Relaxed structures from a DFT study of PH2 adsorbed on Ru(0001)

They can include metastable forms and reference structures, such as a clean host or a free molecule. Learned potentials proposed many of the starting structures, and made any amorphous part.

A slab (H2PRu64), relaxed in rev-vdW-DF2 with the first 32 atoms held:
67
Lattice="10.8425 0 0 -5.4212 9.3898 0 0 0 22.5" pbc="T T F"
Ru 0 1.565 6
Ru 2.711 1.565 6
Ru 5.421 1.565 6
Ru 8.132 1.565 6
Ru -1.355 3.912 6
Ru 1.355 3.912 6
Ru 4.066 3.912 6
Ru 6.777 3.912 6
Ru -2.711 6.26 6
Ru 0 6.26 6
Ru 2.711 6.26 6
Ru 5.421 6.26 6
Ru -4.066 8.607 6
Ru -1.355 8.607 6
Ru 1.355 8.607 6
Ru 4.066 8.607 6
Ru 1.355 0.783 8.138
Ru 4.066 0.783 8.138
Ru 6.777 0.783 8.138
Ru 9.487 0.783 8.138
Ru 0 3.13 8.138
Ru 2.711 3.13 8.138
Ru 5.421 3.13 8.138
Ru 8.132 3.13 8.138
Ru -1.355 5.477 8.138
Ru 1.355 5.477 8.138
Ru 4.066 5.477 8.138
Ru 6.777 5.477 8.138
Ru -2.711 7.825 8.138
Ru 0 7.825 8.138
Ru 2.711 7.825 8.138
Ru 5.421 7.825 8.138
Ru 1.365 3.897 10.249
Ru -1.356 8.614 10.246
Ru 0.004 1.561 10.271
Ru 2.72 1.561 10.276
Ru 5.428 1.559 10.267
Ru 8.137 1.56 10.271
Ru -1.342 3.912 10.274
Ru 4.072 3.909 10.266
Ru 6.783 3.908 10.268
Ru -2.698 6.258 10.274
Ru 0.012 6.26 10.27
Ru 2.72 6.255 10.264
Ru 5.428 6.256 10.271
Ru -4.062 8.6 10.273
Ru 1.36 8.607 10.265
Ru 4.078 8.606 10.273
Ru 1.36 0.782 12.332
Ru 4.071 0.785 12.33
Ru 6.784 0.794 12.335
Ru 9.49 0.785 12.333
Ru 0 3.116 12.329
Ru 2.72 3.128 12.329
Ru 5.421 3.128 12.332
Ru 8.135 3.131 12.33
Ru -1.389 5.453 12.337
Ru 4.081 5.473 12.332
Ru 6.78 5.476 12.332
Ru -2.716 7.825 12.327
Ru 2.748 7.843 12.323
Ru 5.428 7.818 12.335
Ru 1.372 5.46 12.389
Ru -0.006 7.84 12.389
P 0.703 6.66 14.262
H -0.23 6.116 15.195
H 1.635 7.19 15.204

A slab (H2PRu64), relaxed in rev-vdW-DF2 with the first 32 atoms held:
67
Lattice="10.8425 0 0 -5.4212 9.3898 0 0 0 22.5" pbc="T T F"
Ru 0 1.565 6
Ru 2.711 1.565 6
Ru 5.421 1.565 6
Ru 8.132 1.565 6
Ru -1.355 3.912 6
Ru 1.355 3.912 6
Ru 4.066 3.912 6
Ru 6.777 3.912 6
Ru -2.711 6.26 6
Ru 0 6.26 6
Ru 2.711 6.26 6
Ru 5.421 6.26 6
Ru -4.066 8.607 6
Ru -1.355 8.607 6
Ru 1.355 8.607 6
Ru 4.066 8.607 6
Ru 1.355 0.783 8.138
Ru 4.066 0.783 8.138
Ru 6.777 0.783 8.138
Ru 9.487 0.783 8.138
Ru 0 3.13 8.138
Ru 2.711 3.13 8.138
Ru 5.421 3.13 8.138
Ru 8.132 3.13 8.138
Ru -1.355 5.477 8.138
Ru 1.355 5.477 8.138
Ru 4.066 5.477 8.138
Ru 6.777 5.477 8.138
Ru -2.711 7.825 8.138
Ru 0 7.825 8.138
Ru 2.711 7.825 8.138
Ru 5.421 7.825 8.138
Ru 0.019 1.569 10.233
Ru 2.719 1.554 10.278
Ru 5.416 1.566 10.252
Ru 8.142 1.566 10.264
Ru -1.351 3.9 10.272
Ru 1.358 3.911 10.276
Ru 4.077 3.911 10.277
Ru 6.786 3.899 10.272
Ru 2.715 6.243 10.254
Ru -2.707 6.254 10.267
Ru 0.01 6.259 10.271
Ru 5.422 6.261 10.271
Ru -4.067 8.603 10.273
Ru -1.343 8.602 10.273
Ru 1.355 8.599 10.265
Ru 4.08 8.602 10.261
Ru 1.352 0.777 12.326
Ru 4.05 0.782 12.33
Ru -0.002 3.124 12.327
Ru 2.712 3.125 12.331
Ru 5.414 3.139 12.329
Ru 8.139 3.167 12.342
Ru -1.357 5.472 12.328
Ru 1.348 5.456 12.33
Ru 4.075 5.463 12.329
Ru 6.771 5.471 12.33
Ru -2.714 7.824 12.329
Ru -0.04 7.793 12.336
Ru 5.457 7.805 12.34
Ru 6.748 0.779 12.388
Ru 9.493 0.779 12.37
Ru 2.698 7.795 12.386
H 6.664 0.599 14.126
H 2.496 7.83 14.129
P 8.257 0.074 14.19

A slab (H2PRu64), relaxed in rev-vdW-DF2 with the first 32 atoms held:
67
Lattice="10.8425 0 0 -5.4212 9.3898 0 0 0 22.5" pbc="T T F"
Ru 0 1.565 6
Ru 2.711 1.565 6
Ru 5.421 1.565 6
Ru 8.132 1.565 6
Ru -1.355 3.912 6
Ru 1.355 3.912 6
Ru 4.066 3.912 6
Ru 6.777 3.912 6
Ru -2.711 6.26 6
Ru 0 6.26 6
Ru 2.711 6.26 6
Ru 5.421 6.26 6
Ru -4.066 8.607 6
Ru -1.355 8.607 6
Ru 1.355 8.607 6
Ru 4.066 8.607 6
Ru 1.355 0.783 8.138
Ru 4.066 0.783 8.138
Ru 6.777 0.783 8.138
Ru 9.487 0.783 8.138
Ru 0 3.13 8.138
Ru 2.711 3.13 8.138
Ru 5.421 3.13 8.138
Ru 8.132 3.13 8.138
Ru -1.355 5.477 8.138
Ru 1.355 5.477 8.138
Ru 4.066 5.477 8.138
Ru 6.777 5.477 8.138
Ru -2.711 7.825 8.138
Ru 0 7.825 8.138
Ru 2.711 7.825 8.138
Ru 5.421 7.825 8.138
Ru -1.346 3.897 10.248
Ru -4.067 8.614 10.246
Ru 0.009 1.561 10.276
Ru 2.718 1.559 10.266
Ru 5.426 1.56 10.271
Ru 8.136 1.561 10.271
Ru 1.361 3.909 10.266
Ru 4.072 3.908 10.268
Ru 6.79 3.912 10.274
Ru -2.698 6.259 10.269
Ru 0.009 6.254 10.263
Ru 2.718 6.256 10.271
Ru 5.434 6.258 10.274
Ru -1.351 8.607 10.264
Ru 1.367 8.606 10.273
Ru 4.07 8.6 10.273
Ru 1.361 0.785 12.329
Ru 4.073 0.794 12.334
Ru 6.779 0.785 12.332
Ru 9.492 0.781 12.331
Ru 0.009 3.129 12.328
Ru 2.711 3.128 12.332
Ru 5.424 3.131 12.33
Ru 8.133 3.116 12.329
Ru 1.371 5.473 12.332
Ru 4.07 5.476 12.331
Ru 6.744 5.453 12.337
Ru 0.038 7.844 12.323
Ru 2.717 7.818 12.334
Ru 5.416 7.825 12.327
Ru -1.339 5.459 12.388
Ru -2.718 7.841 12.388
P -2.01 6.662 14.26
H -2.946 6.122 15.192
H -1.081 7.196 15.202
